Relaxed structures: F-43m ZnSe(110) on Pnma ScAlO3(100)

3 cells of ZnSe(110) on 2 of ScAlO3(100), with [1-1-2] along [010]; the film is strained by +3.9% and +0.8% in the plane and −1.5% along its normal. The learned potential PET-MAD placed the film on the substrate, for up to three pairs of terminations. DFT then relaxed up to 6 Å on each side of the interface, with the rest of the substrate held and the rest of the film rigid, and the same atoms of each slab alone.

The strained slab of F-43m ZnSe(110) alone (30 Se and 30 Zn atoms), relaxed in r2SCAN+rVV10:
60
Lattice="0 7.1831 0 -9.8511 0 0 0 0 32" pbc="T T F"
Se -1.21 0.197 7.045
Se -7.777 2.591 7.042
Se -4.492 4.986 7.043
Zn -8.77 0.498 7.656
Zn -5.483 2.892 7.655
Zn -2.2 5.288 7.656
Se -4.439 1.304 9.13
Zn -1.973 1.338 9.057
Zn -8.539 3.732 9.055
Se -1.153 3.698 9.131
Se -7.722 6.093 9.131
Zn -5.256 6.127 9.056
Se -1.16 0.121 11.073
Zn -8.539 0.154 11.109
Se -7.728 2.516 11.073
Zn -5.255 2.548 11.108
Se -4.443 4.91 11.073
Zn -1.971 4.942 11.108
Se -4.432 1.306 13.049
Zn -1.966 1.339 13.049
Zn -8.533 3.733 13.049
Se -1.148 3.7 13.049
Se -7.715 6.094 13.049
Zn -5.249 6.127 13.049
Zn -8.533 0.141 15.016
Se -1.148 0.108 15.016
Se -7.715 2.503 15.016
Zn -5.249 2.536 15.016
Se -4.432 4.897 15.016
Zn -1.966 4.93 15.016
Se -4.432 1.306 16.983
Zn -1.966 1.339 16.982
Zn -8.533 3.733 16.982
Se -1.148 3.7 16.983
Se -7.715 6.094 16.983
Zn -5.249 6.127 16.982
Zn -8.533 0.141 18.949
Se -1.148 0.108 18.949
Se -7.715 2.503 18.949
Zn -5.249 2.536 18.949
Se -4.432 4.897 18.949
Zn -1.966 4.93 18.949
Se -4.442 1.318 20.926
Zn -1.972 1.347 20.891
Zn -8.539 3.742 20.891
Se -1.159 3.712 20.926
Se -7.726 6.107 20.926
Zn -5.256 6.136 20.891
Zn -8.537 0.14 22.945
Se -1.151 0.108 22.872
Se -7.719 2.503 22.872
Zn -5.253 2.534 22.945
Se -4.435 4.897 22.872
Zn -1.969 4.928 22.945
Zn -2.192 1.695 24.347
Zn -8.76 4.089 24.347
Zn -5.476 6.484 24.347
Se -4.488 1.397 24.958
Se -1.204 3.791 24.958
Se -7.772 6.186 24.958
